Relaxed point defects in BaLiCuS2 (Fddd)

Each is one defect in a periodic cell, named by the atoms that it adds and removes. Nearby atoms may have rearranged, and its site needn't be the most stable one. Unless it was free, the lattice is the bulk crystal's, which may come from another functional.

One S vacancy (Ba16Cu16Li16S31, charge +2), loosely relaxed in r2SCAN:
79
Lattice="-7.8383 7.8386 0 -11.7574 -3.9193 0 3.9191 0 12.7401" pbc="T T T"
Li -2.963 0.948 0.029
Cu -14.714 0.997 0.024
Cu -6.782 1.058 0.022
Li -16.627 2.94 0.041
Cu -12.753 2.953 0.02
Li -8.786 2.961 0.04
Cu -10.818 4.842 0.011
Cu -8.898 6.786 0
Li -14.695 4.874 0.051
S -2.963 -1.032 1.395
S -6.963 -0.944 1.434
S -14.678 2.922 1.422
S -10.792 2.862 1.429
S -6.791 2.969 1.395
S -2.863 2.95 1.415
S -6.897 6.965 1.423
Ba -4.932 0.989 3.217
Ba -12.693 4.909 3.222
Ba -8.839 4.89 3.209
Ba -4.904 4.869 3.219
Ba -8.756 -3.028 3.297
Ba -1.058 0.892 3.281
Ba -12.85 1.076 3.305
Ba -8.701 1.089 3.297
S -10.795 -0.987 4.748
S -6.821 -0.97 4.995
S -2.965 -0.995 5.013
S -14.718 2.933 5.031
S -6.877 2.928 5.015
S -2.938 2.949 4.994
S -10.763 2.976 4.999
S -6.842 6.859 4.979
Cu -10.79 -2.915 6.304
Cu -12.71 -0.998 6.314
Li -8.829 -0.976 6.324
Li -10.774 0.972 6.324
Li -6.848 -2.922 6.4
Cu -4.905 -0.978 6.402
Cu -6.844 0.968 6.392
Li -2.953 0.99 6.386
Cu -8.828 2.95 6.4
Li -4.901 2.934 6.388
Li -12.721 2.952 6.394
Cu -10.778 4.897 6.39
Li -6.861 4.902 6.378
Cu -2.952 4.879 6.383
Li -8.806 6.85 6.373
Cu -4.928 6.86 6.396
S -8.868 -2.928 7.72
S -12.733 0.937 7.71
S -8.818 0.979 7.732
S -0.937 1.012 7.713
S -4.912 0.97 7.78
S -12.713 4.907 7.793
S -8.831 4.895 7.766
S -4.887 4.91 7.76
Ba -14.733 2.897 9.443
Ba -10.815 -0.967 9.499
Ba -6.837 -0.978 9.535
Ba -2.925 -0.97 9.46
Ba -6.894 2.955 9.515
Ba -10.746 2.931 9.558
Ba -2.911 2.951 9.563
Ba -6.837 6.848 9.56
S -8.835 -2.946 11.348
S -12.708 1.002 11.355
S -8.816 0.975 11.389
S -4.893 0.999 11.371
S -0.992 1.006 11.358
S -8.836 4.872 11.373
S -4.933 4.903 11.37
S -12.806 4.975 11.439
Cu -6.929 -3.31 12.47
Cu -4.534 -0.908 12.486
Li -9.013 -0.992 12.576
Li -6.85 1.169 12.595
Li -1.028 -0.985 12.734
Cu -0.918 2.982 12.727
Li -2.934 4.95 12.733

One S vacancy (Ba16Cu16Li16S31, charge +1, atomic moments summing to 0.3 μB), relaxed in r2SCAN:
79
Lattice="-7.8383 7.8386 0 -11.7574 -3.9193 0 3.9191 0 12.7401" pbc="T T T"
Cu -14.698 0.978 0.01
Cu -6.83 1.007 0.004
Li -2.942 0.97 0.007
Li -16.645 2.942 0.011
Cu -12.734 2.936 0.008
Li -8.81 2.939 0.016
Li -14.7 4.889 0.018
Cu -10.803 4.864 0.014
S -6.945 -0.952 1.398
S -2.943 -1.014 1.382
S -14.681 2.925 1.394
S -10.792 2.888 1.406
S -6.816 2.952 1.383
S -2.895 2.95 1.397
S -6.888 6.943 1.391
Ba -8.806 -2.98 3.205
Ba -1.012 0.934 3.214
Ba -12.827 1.046 3.247
Ba -8.747 1.045 3.229
Ba -4.923 0.985 3.204
Ba -12.705 4.9 3.21
Ba -8.854 4.899 3.203
Ba -4.876 4.896 3.205
S -10.796 -0.984 4.823
S -6.834 -0.965 4.984
S -2.965 -0.987 4.995
S -14.722 2.935 4.998
S -6.882 2.927 4.996
S -10.763 2.97 4.99
S -2.931 2.954 4.989
S -6.844 6.869 4.977
Cu -10.788 -2.917 6.322
Cu -12.716 -0.991 6.335
Li -8.826 -0.977 6.337
Li -10.777 0.976 6.337
Li -6.857 -2.926 6.381
Cu -4.908 -0.974 6.393
Li -0.977 -0.98 6.371
Cu -6.85 0.972 6.383
Li -2.947 0.987 6.379
Li -12.732 2.95 6.378
Cu -8.825 2.948 6.393
Li -4.903 2.939 6.379
Cu -10.78 4.904 6.38
Li -6.861 4.902 6.374
Cu -2.948 4.897 6.372
Cu -4.915 6.865 6.386
S -8.859 -2.933 7.734
S -12.74 0.951 7.726
S -8.815 0.983 7.74
S -0.945 1.009 7.732
S -4.914 0.974 7.775
S -12.72 4.911 7.772
S -8.833 4.895 7.764
S -4.885 4.914 7.76
Ba -10.806 -0.976 9.539
Ba -2.954 -0.97 9.521
Ba -14.729 2.929 9.503
Ba -10.744 2.931 9.547
Ba -6.891 2.936 9.55
Ba -6.837 -0.978 9.553
Ba -2.905 2.941 9.551
Ba -6.837 6.859 9.552
S -8.794 -2.945 11.363
S -12.716 0.985 11.352
S -8.817 0.973 11.381
S -4.894 0.955 11.383
S -0.996 1.001 11.358
S -12.775 4.933 11.381
S -8.82 4.876 11.366
S -4.926 4.907 11.367
Cu -6.859 -3.046 12.631
Cu -4.803 -0.987 12.641
Li -8.84 -0.999 12.7
Li -1.008 -0.982 12.736
Li -6.844 0.993 12.714
Cu -0.944 2.961 12.733
Li -2.939 4.929 12.735
Cu -4.926 6.833 12.726

One Li vacancy (Ba16Cu16Li15S32, charge -1), relaxed in r2SCAN:
79
Lattice="-7.8383 7.8386 0 -11.7574 -3.9193 0 3.9191 0 12.7401" pbc="T T T"
Cu -14.702 0.984 0.025
Cu -10.774 4.896 0.027
S -2.891 -1.053 1.434
S -10.772 -1.012 1.371
S -6.859 -0.949 1.375
S -10.799 2.918 1.387
S -6.851 2.926 1.376
S -14.672 2.961 1.385
S -2.982 3.012 1.433
S -6.861 6.872 1.372
Ba -4.889 0.992 3.105
Ba -0.987 0.97 3.102
Ba -8.851 -2.94 3.173
Ba -12.777 0.969 3.17
Ba -8.782 0.982 3.172
Ba -12.697 4.909 3.172
Ba -8.839 4.896 3.174
Ba -4.875 4.896 3.171
S -10.796 -0.986 4.962
S -6.841 -0.97 4.969
S -2.96 -0.988 4.996
S -14.717 2.924 4.982
S -10.757 2.948 4.984
S -6.873 2.923 4.982
S -2.922 2.947 4.994
S -6.852 6.87 4.967
Cu -10.783 -2.935 6.345
Li -6.86 -2.939 6.362
Li -8.823 -0.979 6.363
Cu -4.905 -0.972 6.376
Li -0.976 -0.974 6.369
Li -10.774 0.971 6.372
Cu -6.85 0.972 6.355
Li -2.935 0.981 6.37
Li -12.736 2.935 6.367
Cu -8.815 2.938 6.384
Li -4.899 2.938 6.366
Cu -0.973 2.934 6.373
Cu -10.77 4.897 6.365
Li -6.861 4.904 6.37
Cu -2.938 4.897 6.367
Cu -4.911 6.864 6.371
S -8.84 -2.946 7.738
S -0.952 0.99 7.749
S -12.744 0.964 7.758
S -8.795 0.986 7.759
S -4.915 0.973 7.762
S -12.722 4.907 7.752
S -8.831 4.89 7.764
S -4.888 4.917 7.755
Ba -10.815 -1.015 9.631
Ba -6.839 -0.992 9.563
Ba -2.957 -0.965 9.564
Ba -14.722 2.935 9.559
Ba -10.751 2.932 9.561
Ba -6.884 2.944 9.563
Ba -2.911 2.942 9.558
Ba -6.823 6.895 9.629
S -8.737 -2.979 11.295
S -1.066 1.019 11.3
S -12.717 4.917 11.348
S -12.721 0.977 11.359
S -8.857 0.98 11.36
S -4.92 0.962 11.351
S -8.781 4.9 11.362
S -4.916 4.901 11.36
Cu -6.855 -2.943 12.715
Li -8.931 -1.094 12.735
Cu -4.896 -0.98 12.738
Li -0.864 -0.866 12.737
Li -6.892 0.948 12.738
Cu -2.947 0.981 12.719
Cu -8.816 2.94 12.727
Li -4.911 2.927 12.738
Cu -0.921 2.88 12.734
Li -12.722 2.952 12.736
Li -10.744 4.931 12.738
Li -2.939 4.899 12.737
Cu -4.952 6.916 12.732

One Ba vacancy (Ba15Cu16Li16S32, charge -2), loosely relaxed in r2SCAN:
79
Lattice="-7.8383 7.8386 0 -11.7574 -3.9193 0 3.9191 0 12.7401" pbc="T T T"
Li -2.92 0.985 0.023
Li -8.821 2.926 0.024
Li -16.66 2.968 0.033
Cu -4.893 2.959 0.019
Li -14.724 4.908 0.034
Cu -10.799 4.897 0.024
S -10.785 -0.965 1.31
S -6.825 -0.916 1.306
S -14.641 2.894 1.331
S -6.92 6.832 1.309
S -2.929 -0.993 1.39
S -10.804 2.938 1.386
S -6.84 2.937 1.392
S -2.934 2.965 1.382
Ba -8.759 0.675 3.162
Ba -12.772 0.96 3.175
Ba -0.597 0.964 3.169
Ba -4.853 1.064 3.166
Ba -8.939 4.801 3.181
Ba -13 4.931 3.171
Ba -4.902 5.216 3.183
S -10.828 -0.964 5.049
S -2.95 -1.002 4.968
S -6.785 -0.923 5.032
S -14.682 2.89 5.046
S -10.787 2.932 4.984
S -6.887 2.938 4.966
S -2.917 2.956 4.971
S -6.877 6.824 5.059
Li -6.883 -2.939 6.33
Li -8.81 -1.008 6.325
Li -2.924 0.979 6.332
Cu -8.831 2.923 6.344
Li -4.897 2.953 6.333
Cu -10.795 4.889 6.337
Cu -10.763 -2.953 6.358
Cu -4.86 -0.981 6.382
Li -10.785 0.987 6.382
Cu -6.851 1.018 6.355
Li -12.731 2.93 6.386
Cu -1.007 2.96 6.382
Li -6.879 4.868 6.38
Cu -2.915 4.871 6.373
Li -8.845 6.838 6.374
Cu -4.902 6.856 6.376
S -8.83 -2.952 7.761
S -12.747 0.977 7.804
S -8.797 0.983 7.751
S -4.895 0.985 7.757
S -0.975 0.987 7.759
S -12.723 4.906 7.77
S -8.856 4.87 7.771
S -4.879 4.893 7.764
Ba -10.798 -0.989 9.54
Ba -6.827 -0.979 9.537
Ba -6.899 2.935 9.543
Ba -6.825 6.854 9.536
Ba -2.968 -0.985 9.567
Ba -14.744 2.937 9.568
Ba -10.741 2.949 9.57
Ba -2.904 2.943 9.556
S -8.813 -2.962 11.332
S -12.726 0.973 11.348
S -8.83 0.988 11.309
S -4.876 0.978 11.337
S -0.962 1.01 11.325
S -12.756 4.914 11.342
S -8.807 4.893 11.337
S -4.937 4.883 11.328
Cu -6.854 -2.938 12.734
Li -8.825 -0.974 12.716
Cu -4.896 -0.98 12.734
Li -0.951 -0.963 12.72
Cu -10.776 0.964 12.73
Li -6.866 0.991 12.722
Cu -2.899 1.028 12.729
Cu -8.797 2.94 12.722
Li -2.956 4.876 12.728
Cu -4.941 6.823 12.724

One Cu vacancy (Ba16Cu15Li16S32, charge -1), relaxed in r2SCAN:
79
Lattice="-7.8383 7.8386 0 -11.7574 -3.9193 0 3.9191 0 12.7401" pbc="T T T"
Li -4.896 -0.98 0.003
Cu -6.891 0.945 0.002
Cu -14.696 0.98 0.002
Li -10.769 0.988 0.02
Cu -10.746 4.932 0.004
Li -6.864 4.891 0.023
S -6.862 -0.978 1.389
S -2.929 -0.984 1.392
S -10.716 -0.908 1.433
S -14.689 2.934 1.368
S -6.838 2.895 1.382
S -2.937 2.945 1.371
S -10.79 2.983 1.381
S -6.912 6.788 1.435
Ba -8.871 -2.934 3.118
Ba -0.918 0.971 3.117
Ba -12.749 0.969 3.157
Ba -8.791 0.97 3.173
Ba -4.913 0.975 3.176
Ba -12.722 4.902 3.176
Ba -8.833 4.91 3.176
Ba -4.883 4.912 3.154
S -10.798 -0.993 4.996
S -6.844 -0.965 4.971
S -2.952 -0.99 4.981
S -14.715 2.926 4.965
S -10.764 2.937 4.982
S -6.87 2.934 4.985
S -2.917 2.947 4.973
S -6.838 6.874 4.995
Cu -10.772 -2.939 6.366
Li -8.813 -0.981 6.368
Cu -4.904 -0.974 6.37
Li -0.977 -0.975 6.368
Cu -14.691 0.981 6.354
Li -10.778 0.975 6.382
Cu -6.855 0.978 6.362
Li -2.931 0.982 6.364
Cu -16.646 2.939 6.375
Li -12.744 2.933 6.365
Cu -8.819 2.934 6.378
Li -4.891 2.943 6.364
Cu -0.983 2.947 6.383
Li -14.698 4.898 6.353
Cu -10.774 4.892 6.353
Li -6.852 4.902 6.372
S -8.818 -2.948 7.746
S -12.724 4.909 7.733
S -12.757 0.976 7.767
S -8.794 0.987 7.762
S -4.911 0.971 7.754
S -0.959 0.994 7.761
S -8.836 4.885 7.753
S -4.872 4.91 7.758
Ba -10.79 -0.996 9.582
Ba -6.824 -1.016 9.61
Ba -2.972 -0.983 9.559
Ba -6.88 2.928 9.558
Ba -2.91 2.949 9.561
Ba -14.727 2.978 9.613
Ba -10.763 2.953 9.579
Ba -6.819 6.866 9.56
S -8.88 -2.991 11.309
S -4.891 0.978 11.343
S -4.906 4.901 11.346
S -12.673 4.951 11.305
S -12.726 0.982 11.366
S -8.827 0.979 11.364
S -1.026 0.992 11.355
S -8.77 4.888 11.351
Li -8.715 -1.076 12.736
Cu -4.938 -1.018 12.73
Li 0.975 0.972 12.716
Cu -8.815 2.939 12.731
Li -4.896 2.939 12.732
Cu -0.973 2.941 12.733
Li -12.835 3.036 12.738
Li -10.769 4.907 12.714
Cu -4.851 6.896 12.733

One interstitial S atom (Ba16Cu16Li16S33, charge -2), loosely relaxed in r2SCAN:
81
Lattice="-7.8383 7.8386 0 -11.7574 -3.9193 0 3.9191 0 12.7401" pbc="T T T"
Cu -8.68 -1.097 0.002
Li -12.739 -0.994 0.022
Li -16.717 2.955 0.028
Li -6.842 4.877 0.008
Li -4.794 -1.083 0.143
Cu -14.651 1.131 0.068
Cu -12.264 2.56 0.134
Li -14.305 4.747 0.194
S -12.061 4.509 1.159
S -10.767 -1.223 1.328
S -6.801 2.911 1.338
S -2.807 -0.529 1.449
S -2.947 3.072 1.365
S -6.97 6.791 1.373
S -6.894 -0.937 1.475
S -10.331 2.094 1.512
S -14.979 2.871 1.569
Ba -9.292 4.785 2.721
Ba -8.914 -2.965 3.099
Ba -4.863 1.03 3.083
Ba -12.758 1.087 3.126
Ba -0.913 1.009 3.204
Ba -5.035 4.894 3.188
Ba -8.654 0.88 3.421
Ba -13.022 5.004 3.761
S -10.813 -0.925 5.014
S -3.016 -0.944 5.004
S -10.854 2.974 5.006
S -6.894 2.957 4.976
S -2.948 2.98 4.962
S -6.867 6.931 4.971
S -14.796 2.915 5.126
S -6.898 -0.904 5.231
Cu -10.803 -2.893 6.336
Li -1.011 -0.962 6.294
Li -2.968 1.04 6.343
Cu -8.859 2.966 6.318
Li -4.921 2.986 6.332
Cu -10.792 4.922 6.346
Li -6.91 4.935 6.284
Cu -12.771 -0.935 6.359
Li -10.833 1.027 6.393
Cu -6.915 1.114 6.45
Li -12.783 2.918 6.445
Cu -2.954 4.859 6.409
Cu -4.999 6.908 6.413
Li -6.954 -2.936 6.496
Li -8.902 -0.931 6.458
Cu -4.868 -0.912 6.483
S -8.848 4.904 7.629
S -1 1.029 7.728
S -4.94 1.056 7.749
S -8.893 -2.888 7.788
S -12.783 0.975 7.802
S -8.875 1.046 7.81
S -12.755 4.914 7.775
S -4.932 4.929 7.756
Ba -6.873 6.946 9.442
Ba -6.818 -0.985 9.545
Ba -2.968 -0.94 9.477
Ba -6.926 2.986 9.453
Ba -10.837 -0.918 9.593
Ba -2.916 2.941 9.578
Ba -14.734 2.95 9.585
Ba -10.758 3.02 9.609
S -8.857 5.179 10.927
S -4.81 0.875 11.246
S -8.827 -2.905 11.258
S -12.718 1.025 11.33
S -1.002 1.058 11.342
S -12.754 4.875 11.347
S -4.864 4.906 11.347
S -8.809 1.016 11.364
Cu -6.875 4.956 12.18
Li -6.689 0.622 12.629
Cu -6.935 -3.075 12.681
Cu -2.921 0.913 12.738
Li 0.968 1.143 12.668
Li -4.867 2.758 12.696
Cu -0.949 3.014 12.715
Cu -5.014 6.912 12.69

One interstitial S atom (Ba16Cu16Li16S33, charge -1, atomic moments summing to 0.7 μB), loosely relaxed in r2SCAN:
81
Lattice="-7.8383 7.8386 0 -11.7574 -3.9193 0 3.9191 0 12.7401" pbc="T T T"
Cu -8.706 -1.062 0.006
Li -12.734 -0.974 0.037
Li -4.816 -0.951 0.049
Cu -6.867 0.944 0
Cu -14.72 1.005 0.039
Li -16.647 2.95 0.006
Li -6.83 4.883 0.006
Li -14.331 4.82 0.122
Cu -12.573 2.55 0.406
S -11.782 4.512 1.176
S -10.733 -1.184 1.344
S -6.845 -0.968 1.434
S -2.79 -0.571 1.387
S -6.849 2.909 1.355
S -2.963 3.029 1.396
S -6.894 6.815 1.364
S -14.792 2.861 1.489
S -10.562 2.153 1.561
Ba -9.17 4.816 2.87
Ba -8.88 -2.983 3.099
Ba -4.868 0.999 3.107
Ba -0.905 0.984 3.185
Ba -5.004 4.885 3.179
Ba -8.677 0.884 3.332
Ba -12.814 0.956 3.312
Ba -13.004 4.942 3.73
S -6.882 6.903 4.949
S -10.811 -0.954 5.01
S -3.021 -0.964 4.988
S -6.912 2.94 4.952
S -2.971 2.941 4.992
S -10.846 2.957 5.022
S -14.811 2.89 5.102
S -6.911 -0.917 5.155
Cu -10.803 -2.917 6.326
Li -1.02 -0.971 6.297
Cu -8.852 2.949 6.333
Li -4.951 2.965 6.341
Li -6.916 4.914 6.283
Li -8.891 -0.939 6.437
Li -10.816 1.008 6.402
Li -2.982 1.007 6.359
Cu -6.92 1.081 6.419
Li -12.789 2.915 6.446
Cu -1.016 2.957 6.371
Cu -2.975 4.844 6.417
Cu -10.796 4.915 6.353
Cu -5.01 6.896 6.397
Li -6.958 -2.936 6.466
Cu -4.904 -0.915 6.453
S -8.855 4.898 7.648
S -1.002 1.014 7.723
S -4.944 4.924 7.744
S -8.889 -2.898 7.766
S -12.785 0.966 7.788
S -8.857 1.03 7.811
S -4.959 1.035 7.752
S -12.766 4.923 7.755
Ba -6.87 6.959 9.392
Ba -6.822 -0.974 9.543
Ba -2.989 -0.931 9.496
Ba -6.919 2.997 9.496
Ba -10.829 -0.919 9.583
Ba -2.927 2.947 9.562
Ba -14.727 2.964 9.57
Ba -10.76 3.024 9.574
S -8.831 5.189 10.988
S -8.79 -2.879 11.264
S -4.846 0.913 11.288
S -12.716 1.011 11.327
S -1.011 1.071 11.336
S -12.703 4.889 11.348
S -4.81 4.919 11.322
S -8.827 1.054 11.384
Cu -6.81 5.176 12.146
Li -6.764 0.683 12.624
Li 0.986 1.145 12.644
Cu -6.87 -3.032 12.676
Li -4.946 2.818 12.735
Cu -0.981 2.988 12.729
Cu -4.933 6.95 12.681

One interstitial Li atom (Ba16Cu16Li17S32, charge +1), loosely relaxed in r2SCAN:
81
Lattice="-7.8383 7.8386 0 -11.7574 -3.9193 0 3.9191 0 12.7401" pbc="T T T"
Cu -10.782 -2.934 0.011
Li -12.737 -1.006 0.013
Cu -8.816 -0.982 0.001
Cu -14.72 0.971 0.018
Cu -6.869 0.966 0.016
Li -2.949 0.981 0.009
Cu -4.904 2.946 0.007
Li -6.844 4.893 0.007
Cu -8.813 6.869 0.01
Li -12.725 4.856 0.976
S -10.899 3.053 1.337
S -6.798 -1.059 1.361
S -3.013 -1.057 1.384
S -10.744 -0.987 1.39
S -6.856 2.909 1.389
S -14.636 3.006 1.373
S -2.959 2.958 1.394
S -6.887 6.869 1.39
Ba -8.84 -2.939 3.164
Ba -12.767 0.992 3.16
Ba -8.8 0.962 3.177
Ba -4.919 0.971 3.157
Ba -0.942 1.004 3.195
Ba -8.863 4.907 3.156
Ba -4.884 4.896 3.185
Ba -12.732 4.917 3.741
S -10.794 -0.988 4.975
S -6.876 -0.934 5.026
S -14.741 2.906 5.03
S -10.73 2.922 5.011
S -6.88 2.931 4.969
S -2.92 2.949 4.974
S -6.848 6.87 4.973
S -2.933 -0.967 5.057
Cu -10.778 -2.936 6.346
Li -6.922 -2.94 6.428
Cu -12.732 -0.982 6.362
Li -8.847 -0.973 6.389
Li -0.947 -0.971 6.396
Cu -4.927 -0.893 6.44
Li -10.772 0.954 6.382
Cu -6.871 1.018 6.385
Li -2.926 1.016 6.397
Li -12.739 2.877 6.419
Cu -8.789 2.93 6.396
Li -4.902 2.946 6.352
Cu -10.681 4.87 6.428
Li -6.857 4.895 6.357
Cu -2.932 4.861 6.381
Cu -4.94 6.865 6.392
S -12.708 4.915 7.688
S -4.882 4.91 7.74
S -8.853 -2.945 7.773
S -12.749 0.951 7.769
S -8.805 0.991 7.766
S -4.919 1.003 7.776
S -0.949 0.997 7.755
S -8.802 4.884 7.79
Ba -2.974 -0.963 9.528
Ba -14.724 2.934 9.548
Ba -10.744 2.924 9.537
Ba -6.88 2.918 9.546
Ba -6.829 6.868 9.531
Ba -10.824 -0.996 9.565
Ba -6.837 -0.97 9.557
Ba -2.896 2.936 9.556
S -8.834 0.903 11.303
S -1.005 1.034 11.327
S -12.808 4.909 11.298
S -4.845 4.903 11.3
S -8.816 -2.977 11.373
S -12.71 0.978 11.367
S -4.882 0.955 11.372
S -8.803 4.876 11.367
Li -0.99 -0.857 12.62
Cu -8.883 2.727 12.599
Li -10.922 4.899 12.611
Cu -6.656 4.963 12.615
Li -6.863 0.975 12.735
Li -12.753 2.942 12.736
Li -4.902 2.934 12.73

One interstitial Ba atom (Ba17Cu16Li16S32, charge +2), loosely relaxed in r2SCAN:
81
Lattice="-7.8383 7.8386 0 -11.7574 -3.9193 0 3.9191 0 12.7401" pbc="T T T"
Cu -10.832 -3.003 0.048
Li -10.801 1.02 0.013
Li -16.691 2.982 0.048
Cu -10.808 4.994 0.024
Cu -8.788 6.848 0.016
Cu -8.982 -1.278 0.1
Cu -14.428 1.234 0.065
Cu -7.896 0.906 0.28
S -6.964 -0.956 1.333
Ba -5.162 1.436 1.266
S -2.759 3.111 1.305
S -10.784 -0.948 1.438
S -2.98 -0.883 1.4
S -14.732 3.018 1.435
S -10.924 3.03 1.395
S -7.466 3.003 1.356
S -6.905 6.868 1.433
Ba -8.859 -2.928 3.235
Ba -12.717 1.048 3.202
Ba -0.933 1.012 3.184
Ba -12.737 4.936 3.161
Ba -8.913 4.96 3.228
Ba -4.847 4.973 3.252
Ba -8.838 0.985 3.403
Ba -4.777 0.835 4.289
S -10.787 -0.993 5.017
S -14.689 2.931 4.98
S -10.763 2.965 4.989
S -6.859 2.979 5.006
S -2.846 3.016 5.03
S -6.818 6.865 4.988
S -6.865 -1.055 5.129
S -2.834 -1.097 5.15
Cu -10.751 -2.964 6.337
Cu -12.692 -0.954 6.405
Li -8.829 -1.01 6.397
Cu -14.659 1.035 6.4
Li -10.792 1.011 6.36
Cu -16.632 2.925 6.353
Li -12.719 2.924 6.372
Cu -8.826 2.999 6.385
Li -4.847 3.064 6.448
Li -14.677 4.817 6.431
Li -6.833 4.926 6.396
Li -8.721 6.839 6.442
Li -2.757 0.997 6.493
Cu -6.973 1.064 6.48
Cu -10.732 4.808 6.467
Cu -4.83 -1.19 6.569
S -4.884 0.951 7.59
S -8.81 -2.98 7.734
S -8.833 1.019 7.737
S -12.724 0.978 7.767
S -0.897 0.998 7.777
S -12.696 4.807 7.84
S -8.787 4.889 7.797
S -4.84 4.936 7.775
Ba -10.673 -0.987 9.263
Ba -6.811 -0.991 9.526
Ba -6.908 3.005 9.497
Ba -6.77 6.867 9.496
Ba -2.96 -0.986 9.56
Ba -14.725 2.945 9.555
Ba -10.756 2.929 9.591
Ba -2.851 3.001 9.584
S -5.018 1.066 11.123
S -0.718 1.101 11.206
S -8.672 -2.924 11.276
S -8.808 1.043 11.278
S -12.82 1.114 11.327
S -12.756 4.908 11.323
S -8.833 4.918 11.296
S -5.001 5.021 11.311
Cu -0.104 3.235 12.085
Li -0.949 -1.072 12.593
Li -8.694 -0.928 12.629
Li 1.284 0.962 12.605
Li -5.221 3.075 12.556
Cu -8.779 3.04 12.683
Li -10.8 4.884 12.697
Li -3.039 4.896 12.739

One interstitial Ba atom (Ba17Cu16Li16S32, charge +1, atomic moments summing to 0.4 μB), loosely relaxed in r2SCAN:
81
Lattice="-7.8383 7.8386 0 -11.7574 -3.9193 0 3.9191 0 12.7401" pbc="T T T"
Li -10.783 1.019 0.013
Li -16.682 2.982 0.047
Li -6.929 4.894 0
Cu -10.797 4.96 0.016
Cu -8.771 6.84 0.018
Cu -10.841 -3.001 0.056
Cu -8.98 -1.292 0.128
Cu -14.412 1.221 0.06
Cu -7.853 0.901 0.273
S -6.974 -0.985 1.317
Ba -5.1 1.323 1.285
S -2.774 3.119 1.296
S -10.796 -0.948 1.429
S -2.939 -0.92 1.368
S -14.714 3.012 1.417
S -10.896 3.015 1.395
S -7.391 3.007 1.363
S -6.892 6.865 1.426
Ba -8.87 -2.955 3.245
Ba -0.939 1.007 3.199
Ba -12.731 1.051 3.212
Ba -12.744 4.942 3.178
Ba -8.908 4.939 3.224
Ba -4.876 4.947 3.215
Ba -8.853 0.984 3.382
Ba -4.808 0.886 4.342
S -10.789 -0.989 5.016
S -14.699 2.94 4.979
S -10.772 2.97 4.992
S -6.887 2.998 5.037
S -2.843 3.029 5.043
S -6.835 6.869 4.994
S -2.848 -1.079 5.128
S -6.871 -1.045 5.13
Cu -10.76 -2.957 6.335
Cu -16.642 2.928 6.34
Cu -12.687 -0.961 6.401
Li -8.837 -1.007 6.393
Li -10.797 1.014 6.352
Cu -14.668 1.052 6.393
Li -12.725 2.931 6.362
Cu -8.848 3.005 6.386
Li -14.689 4.824 6.423
Li -6.849 4.942 6.4
Li -8.739 6.845 6.428
Cu -4.834 -1.191 6.544
Li -2.761 1.002 6.49
Cu -6.988 1.066 6.489
Li -4.854 3.08 6.455
Cu -10.737 4.826 6.451
S -4.888 0.956 7.607
S -8.821 -2.975 7.734
S -8.841 1.024 7.742
S -12.73 0.979 7.759
S -0.905 0.997 7.784
S -12.699 4.819 7.833
S -8.805 4.906 7.799
S -4.849 4.945 7.779
Ba -10.684 -0.978 9.288
Ba -6.812 -0.972 9.518
Ba -14.713 2.955 9.546
Ba -6.902 3 9.497
Ba -6.786 6.885 9.498
Ba -2.957 -0.968 9.565
Ba -10.755 2.938 9.577
Ba -2.857 2.999 9.579
S -4.996 1.075 11.129
S -0.741 1.104 11.209
S -8.668 -2.916 11.268
S -8.794 1.047 11.277
S -12.806 1.114 11.315
S -12.759 4.916 11.323
S -8.824 4.903 11.291
S -4.982 5.009 11.311
Cu -0.157 3.233 12.122
Li -0.932 -1.104 12.589
Li -8.702 -0.921 12.632
Li 1.291 0.967 12.592
Li -5.174 3.073 12.582
Cu -8.769 3.042 12.71
Li -10.798 4.872 12.69

One interstitial Cu atom (Ba16Cu17Li16S32, charge +1), relaxed in r2SCAN:
81
Lattice="-7.8383 7.8386 0 -11.7574 -3.9193 0 3.9191 0 12.7401" pbc="T T T"
Cu -10.803 -2.959 0.038
Cu -8.809 -0.968 0.03
Cu -14.726 0.954 0.032
Li -10.779 0.98 0.022
Cu -6.836 1.002 0.037
Li -2.936 0.977 0.031
Cu -12.744 2.932 0.027
Li -14.697 4.902 0.05
Cu -10.757 4.922 0.036
Li -6.866 4.906 0.027
Cu -8.818 6.861 0.026
Li -4.896 -1.014 0.118
Li -16.66 2.981 0.116
Cu -4.909 2.92 1.213
S -10.771 -0.994 1.404
S -6.882 -0.951 1.444
S -2.913 -0.979 1.442
S -14.673 2.913 1.442
S -7.014 2.917 1.44
S -10.785 2.955 1.399
S -2.801 2.968 1.448
S -6.883 6.861 1.441
Ba -8.839 -2.9 3.197
Ba -12.733 0.993 3.236
Ba -8.818 0.964 3.232
Ba -0.926 0.964 3.23
Ba -12.711 4.862 3.198
Ba -8.869 4.918 3.231
Ba -4.92 0.837 3.48
Ba -4.87 5.03 3.466
S -10.79 -0.988 5.019
S -6.843 -1 5.044
S -6.882 2.933 5.008
S -2.925 2.945 5.029
S -14.69 2.951 5.047
S -10.76 2.957 5.009
S -6.857 6.885 5.04
S -2.942 -1.021 5.052
Li -8.801 -0.984 6.376
Cu -4.89 -1.029 6.438
Li -0.977 -0.986 6.429
Cu -14.665 0.992 6.394
Li -10.771 1.001 6.374
Cu -6.874 0.981 6.391
Li -2.917 0.958 6.404
Cu 0.977 0.985 6.382
Li -12.716 2.949 6.412
Li -4.926 2.939 6.39
Cu -0.977 2.94 6.383
Cu -16.659 2.971 6.409
Cu -8.821 2.96 6.398
Li -14.677 4.896 6.425
Cu -10.761 4.874 6.418
Li -6.885 4.898 6.414
S -4.891 4.924 7.744
S -8.819 -2.952 7.769
S -12.742 0.969 7.778
S -8.786 1.005 7.758
S -4.927 0.955 7.751
S -0.956 0.995 7.788
S -12.709 4.898 7.811
S -8.826 4.886 7.806
Ba -10.665 -0.976 9.327
Ba -3.038 2.938 9.339
Ba -6.804 -0.978 9.607
Ba -2.975 -1.004 9.582
Ba -6.911 2.938 9.605
Ba -14.734 2.971 9.572
Ba -10.736 2.963 9.579
Ba -6.821 6.838 9.575
S -12.712 1.134 11.348
S -8.814 -2.959 11.362
S -1.014 0.846 11.354
S -8.848 1.002 11.364
S -4.876 0.959 11.36
S -12.758 4.908 11.412
S -8.802 4.898 11.41
S -4.91 4.923 11.355
Cu -0.946 2.951 11.635
Li -8.779 -0.982 12.684
Li -4.945 2.943 12.677
